Relaxed structures from a DFT study of the reaction Mo((CH3)3CN)2(N(CH3)2)2* → Mo((CH3)3CN)2(CH3NCH2)(N(CH3)2)* + H* on Mo(110) precovered with 9.1 NH per nm²

They can include metastable forms and reference structures, such as a clean host or a free molecule. Learned potentials proposed many of the starting structures, and made any amorphous part.

A slab (H16Mo100N16), relaxed in rev-vdW-DF2 with the first 50 atoms held:
132
Lattice="13.6343 0 0 -4.5448 12.8545 0 0 0 25" pbc="T T F"
Mo 0 0 6
Mo 2.727 0 6
Mo 5.454 0 6
Mo 8.181 0 6
Mo 10.907 0 6
Mo -0.909 2.571 6
Mo 1.818 2.571 6
Mo 4.545 2.571 6
Mo 7.272 2.571 6
Mo 9.998 2.571 6
Mo -1.818 5.142 6
Mo 0.909 5.142 6
Mo 3.636 5.142 6
Mo 6.363 5.142 6
Mo 9.089 5.142 6
Mo -2.727 7.713 6
Mo 0 7.713 6
Mo 2.727 7.713 6
Mo 5.454 7.713 6
Mo 8.181 7.713 6
Mo -3.636 10.284 6
Mo -0.909 10.284 6
Mo 1.818 10.284 6
Mo 4.545 10.284 6
Mo 7.272 10.284 6
Mo 0.909 1.286 8.226
Mo 3.636 1.286 8.226
Mo 6.363 1.286 8.226
Mo 9.089 1.286 8.226
Mo 11.816 1.286 8.226
Mo 0 3.856 8.226
Mo 2.727 3.856 8.226
Mo 5.454 3.856 8.226
Mo 8.181 3.856 8.226
Mo 10.907 3.856 8.226
Mo -0.909 6.427 8.226
Mo 1.818 6.427 8.226
Mo 4.545 6.427 8.226
Mo 7.272 6.427 8.226
Mo 9.999 6.427 8.226
Mo -1.818 8.998 8.226
Mo 0.909 8.998 8.226
Mo 3.636 8.998 8.226
Mo 6.363 8.998 8.226
Mo 9.089 8.998 8.226
Mo -2.727 11.569 8.226
Mo 0 11.569 8.226
Mo 2.727 11.569 8.226
Mo 5.454 11.569 8.226
Mo 8.181 11.569 8.226
Mo 8.165 0 10.444
Mo -0.892 2.536 10.449
Mo 4.581 2.544 10.429
Mo 7.283 2.549 10.432
Mo 9.987 2.553 10.405
Mo -1.797 5.122 10.44
Mo 6.41 5.157 10.443
Mo 1.832 10.289 10.432
Mo 4.566 10.299 10.432
Mo 7.294 10.274 10.434
Mo -1.829 12.816 10.446
Mo 0.922 12.848 10.432
Mo 1.862 2.531 10.476
Mo 0.958 5.109 10.478
Mo 3.69 5.116 10.483
Mo 9.114 5.13 10.461
Mo -2.724 7.71 10.457
Mo 0.018 7.701 10.453
Mo 2.759 7.718 10.479
Mo 5.48 7.736 10.488
Mo 8.198 7.722 10.466
Mo -0.907 10.276 10.454
Mo 9.99 10.269 10.464
Mo 6.354 12.848 10.452
Mo 9.08 12.825 10.479
Mo 3.694 1.008 12.646
Mo 9.078 1.305 12.574
Mo 11.739 1.392 12.618
Mo 5.765 3.866 12.643
Mo 11.088 3.865 12.625
Mo 2.673 11.545 12.565
Mo 5.396 11.572 12.553
Mo 0.934 1.293 12.749
Mo 6.332 1.294 12.659
Mo 8.412 3.838 12.659
Mo 0.182 3.879 12.676
Mo 1.939 6.32 12.746
Mo 4.635 6.344 12.743
Mo -0.816 6.385 12.734
Mo 7.385 6.425 12.745
Mo 0.854 8.878 12.68
Mo 3.53 8.967 12.703
Mo 6.258 9.011 12.703
Mo 0.05 11.387 12.667
Mo -2.728 11.495 12.746
Mo 8.105 11.664 12.698
Mo 3.001 3.683 12.755
Mo 10.111 6.435 12.754
Mo -1.857 8.909 12.751
Mo 9.022 9.039 12.786
N 4.642 2.501 13.809
N 12.994 0.498 13.922
N 4.872 8.089 13.933
N 2.256 0.3 13.962
N 1.432 2.92 13.956
N 3.245 5.37 13.978
N 5.987 5.439 13.971
N 8.699 5.411 13.953
N 11.424 5.41 13.957
N 0.504 5.459 13.962
N -0.517 8.011 13.973
N 2.176 8.039 13.955
N 7.576 8.122 13.976
N 10.345 8.076 14.017
N -1.351 10.587 13.957
N 9.37 10.726 13.978
H 4.655 2.497 14.838
H 13.054 0.441 14.944
H 2.329 0.266 14.985
H 1.458 2.935 14.983
H 0.571 5.374 14.982
H 3.29 5.354 15.004
H 6.037 5.391 14.996
H 8.762 5.369 14.977
H 11.512 5.359 14.977
H -0.402 7.969 14.991
H 2.228 7.971 14.977
H 4.943 8.005 14.953
H 10.413 8.035 15.041
H 7.592 8.063 15.001
H -1.299 10.522 14.979
H 9.421 10.734 15.004
